Relaxed crystal structures

In2SnO4 (I4/mmm), relaxed in r2SCAN+rVV10:
{"group": "I4/mmm", "cell": {"a": 5.369, "c": 14.455}, "sites": [["In", "4c", 0, 0.5, 0], ["In", "4e", 0, 0, 0.1555], ["Sn", "4e", 0, 0, 0.3487], ["O", "16m", 0.2466, 0.2466, 0.4086]]}

In2SnO4 (P21/c), relaxed in r2SCAN+rVV10:
{"group": "P2_1/c", "cell": {"a": 13.463, "b": 5.426, "c": 5.755, "beta": 96.58}, "sites": [["In", "4e", 0.0845, 0.0037, 0.7241], ["In", "4e", 0.214, -0.0029, 0.3094], ["Sn", "4e", 0.3933, 0.4851, 0.2437], ["O", "4e", 0.0626, 0.85, 0.3619], ["O", "4e", 0.1465, 0.2985, 0.5205], ["O", "4e", 0.2444, 0.8597, 0.6791], ["O", "4e", 0.3532, 0.3345, 0.9087]]}

In2SnO4 (P212121), relaxed in r2SCAN+rVV10:
{"group": "P2_12_12_1", "cell": {"a": 10.063, "b": 3.263, "c": 11.544}, "sites": [["Sn", "4a", 0.7526, 0.5168, 0.901], ["In", "4a", 0.4134, 0.2724, 0.3556], ["In", "4a", 0.4352, 0.2534, 0.8694], ["O", "4a", 0.2013, 0.2451, 0.4075], ["O", "4a", 0.1148, 0.2284, 0.731], ["O", "4a", 0.5354, 0.2708, 0.033], ["O", "4a", 0.4224, 0.2463, 0.6798]]}

In2SnO4 (P21/c), relaxed in r2SCAN+rVV10:
{"group": "P2_1/c", "cell": {"a": 7.675, "b": 5.102, "c": 5.82, "beta": 98.92}, "sites": [["Sn", "2a", 0, 0, 0], ["In", "4e", 0.3248, 0.984, 0.4128], ["O", "4e", 0.0978, 0.293, 0.8047], ["O", "4e", 0.2466, 0.6511, 0.5698]]}

In2SnO4 (P4212), relaxed in r2SCAN+rVV10:
{"group": "P42_12", "cell": {"a": 5.379, "c": 7.231}, "sites": [["In", "2a", 0, 0, 0], ["In", "2c", 0, 0.5, 0.3103], ["Sn", "2c", 0, 0.5, 0.6965], ["O", "8g", 0.227, 0.7651, 0.8152]]}

In2SnO4 (P21/c), relaxed in r2SCAN+rVV10:
{"group": "P2_1/c", "cell": {"a": 26.561, "b": 5.458, "c": 5.692, "beta": 94.45}, "sites": [["In", "4e", 0.043, -0.0001, 0.7176], ["In", "4e", 0.1093, 0.0009, 0.2921], ["In", "4e", 0.1948, 0.5032, 0.2283], ["In", "4e", 0.2602, 0.4966, 0.8001], ["Sn", "4e", 0.3513, 0.9826, 0.7198], ["Sn", "4e", 0.4583, -0.0054, 0.2339], ["O", "4e", 0.0309, 0.8545, 0.3515], ["O", "4e", 0.0763, 0.2961, 0.5046], ["O", "4e", 0.1207, 0.8533, 0.6566], ["O", "4e", 0.1835, 0.3501, 0.8655], ["O", "4e", 0.226, 0.7969, 0.0185], ["O", "4e", 0.2763, 0.3591, 0.1698], ["O", "4e", 0.3297, 0.8311, 0.3895], ["O", "4e", 0.4966, 0.2497, -0.0019]]}

In2SnO4 (C2/c), relaxed in r2SCAN+rVV10:
{"group": "C2/c", "cell": {"a": 27.164, "b": 5.449, "c": 5.745, "beta": 96.33}, "sites": [["In", "8f", 0.2918, 0.2536, 0.3198], ["In", "8f", 0.3558, 0.2467, 0.8035], ["Sn", "8f", 0.4442, 0.7354, 0.9607], ["O", "8f", 0.2809, 0.0997, 0.671], ["O", "8f", 0.3225, 0.548, 0.5566], ["O", "8f", 0.3708, 0.1099, 0.4486], ["O", "8f", 0.4251, 0.5889, 0.2793]]}

In2SnO4 (Pbca), relaxed in r2SCAN+rVV10:
{"group": "Pbca", "cell": {"a": 27.053, "b": 5.434, "c": 5.744}, "sites": [["In", "8c", 0.0418, 0.0036, 0.7017], ["In", "8c", 0.1058, 0.997, 0.2518], ["Sn", "8c", 0.1945, 0.4846, 0.1383], ["O", "8c", 0.031, 0.8499, 0.3452], ["O", "8c", 0.0723, 0.2983, 0.4815], ["O", "8c", 0.121, 0.8595, 0.6137], ["O", "8c", 0.1743, 0.3331, 0.815]]}

In2SnO4 (Pbca), relaxed in r2SCAN+rVV10:
{"group": "Pbca", "cell": {"a": 26.781, "b": 5.43, "c": 5.67}, "sites": [["In", "8c", 0.2901, 0.0063, 0.8254], ["In", "8c", 0.357, 0.997, 0.3799], ["Sn", "8c", 0.4461, 0.4874, 0.2718], ["O", "8c", 0.2796, 0.8559, 0.4631], ["O", "8c", 0.3231, 0.2968, 0.6107], ["O", "8c", 0.3712, 0.8613, 0.7446], ["O", "8c", 0.4269, 0.3373, 0.9424]]}

In2SnO4 (P21/c), relaxed in r2SCAN+rVV10:
{"group": "P2_1/c", "cell": {"a": 13.318, "b": 5.462, "c": 5.575, "beta": 92.25}, "sites": [["In", "4e", 0.0834, 0.0038, 0.3004], ["In", "4e", 0.2203, 0.9997, 0.7591], ["Sn", "4e", 0.3927, 0.4842, 0.775], ["O", "4e", 0.0651, 0.8519, 0.6625], ["O", "4e", 0.1474, 0.2939, 0.5303], ["O", "4e", 0.2504, 0.8678, 0.3926], ["O", "4e", 0.3521, 0.3497, 0.427]]}

In2SnO4 (P-3), relaxed in r2SCAN+rVV10:
{"group": "P-3", "cell": {"a": 5.447, "c": 23.332}, "sites": [["In", "2d", "1/3", "2/3", 0.014], ["In", "2d", "1/3", "2/3", 0.1906], ["In", "2d", "1/3", "2/3", 0.8804], ["In", "2d", "1/3", "2/3", 0.6923], ["In", "2c", 0, 0, 0.0901], ["In", "2c", 0, 0, 0.2258], ["Sn", "2d", "1/3", "2/3", 0.3216], ["Sn", "2c", 0, 0, 0.4074], ["Sn", "2d", "1/3", "2/3", 0.5122], ["O", "6g", 0.3705, 0.335, 0.0527], ["O", "6g", 0.2948, 0.003, 0.1573], ["O", "6g", 0.0341, 0.6548, 0.2606], ["O", "6g", 0.999, 0.3319, 0.3593]]}

In2SnO4 (P21/c), relaxed in r2SCAN+rVV10:
{"group": "P2_1/c", "cell": {"a": 26.976, "b": 5.435, "c": 5.762, "beta": 96.25}, "sites": [["In", "4e", 0.0424, 0.0003, 0.7222], ["In", "4e", 0.1073, 0.0011, 0.3076], ["In", "4e", 0.1919, 0.5033, 0.2528], ["In", "4e", 0.256, 0.4971, 0.8355], ["Sn", "4e", 0.3457, 0.9835, 0.766], ["Sn", "4e", 0.452, 0.0271, 0.296], ["O", "4e", 0.0304, 0.8537, 0.3571], ["O", "4e", 0.0751, 0.2973, 0.5147], ["O", "4e", 0.1188, 0.8527, 0.6713], ["O", "4e", 0.1805, 0.3498, 0.8905], ["O", "4e", 0.2226, 0.7983, 0.048], ["O", "4e", 0.2716, 0.3587, 0.2045], ["O", "4e", 0.3251, 0.8318, 0.4338], ["O", "4e", 0.4812, 0.1792, 0.6205]]}

In2SnO4 (Pc), relaxed in r2SCAN+rVV10:
{"group": "Pc", "cell": {"a": 26.79, "b": 5.472, "c": 5.699, "beta": 94.13}, "sites": [["In", "2a", 0.0426, 0.7498, 0.7153], ["In", "2a", 0.9575, 0.7502, 0.2823], ["In", "2a", 0.108, 0.7507, 0.2875], ["In", "2a", 0.8921, 0.7493, 0.7101], ["In", "2a", 0.1928, 0.253, 0.2215], ["In", "2a", 0.8074, 0.247, 0.7761], ["In", "2a", 0.2574, 0.2465, 0.7913], ["In", "2a", 0.7428, 0.2535, 0.2064], ["Sn", "2a", 0.3473, 0.7328, 0.7097], ["Sn", "2a", 0.6528, 0.7673, 0.2875], ["Sn", "2a", 0.4522, 0.783, 0.1963], ["Sn", "2a", 0.5423, 0.7156, 0.7249], ["O", "2a", 0.0306, 0.6041, 0.3496], ["O", "2a", 0.9695, 0.8959, 0.648], ["O", "2a", 0.0755, 0.0459, 0.5011], ["O", "2a", 0.9246, 0.4541, 0.4964], ["O", "2a", 0.1195, 0.6029, 0.6518], ["O", "2a", 0.8807, 0.897, 0.3458], ["O", "2a", 0.1815, 0.1, 0.8587], ["O", "2a", 0.8187, 0.4001, 0.1387], ["O", "2a", 0.2238, 0.5468, 0.0105], ["O", "2a", 0.7765, 0.9531, 0.9869], ["O", "2a", 0.273, 0.1092, 0.1605], ["O", "2a", 0.7271, 0.391, 0.8373], ["O", "2a", 0.3267, 0.5837, 0.3776], ["O", "2a", 0.6737, 0.9171, 0.6189], ["O", "2a", 0.4815, 0.9016, 0.5411], ["O", "2a", 0.5125, 0.5977, 0.0466]]}
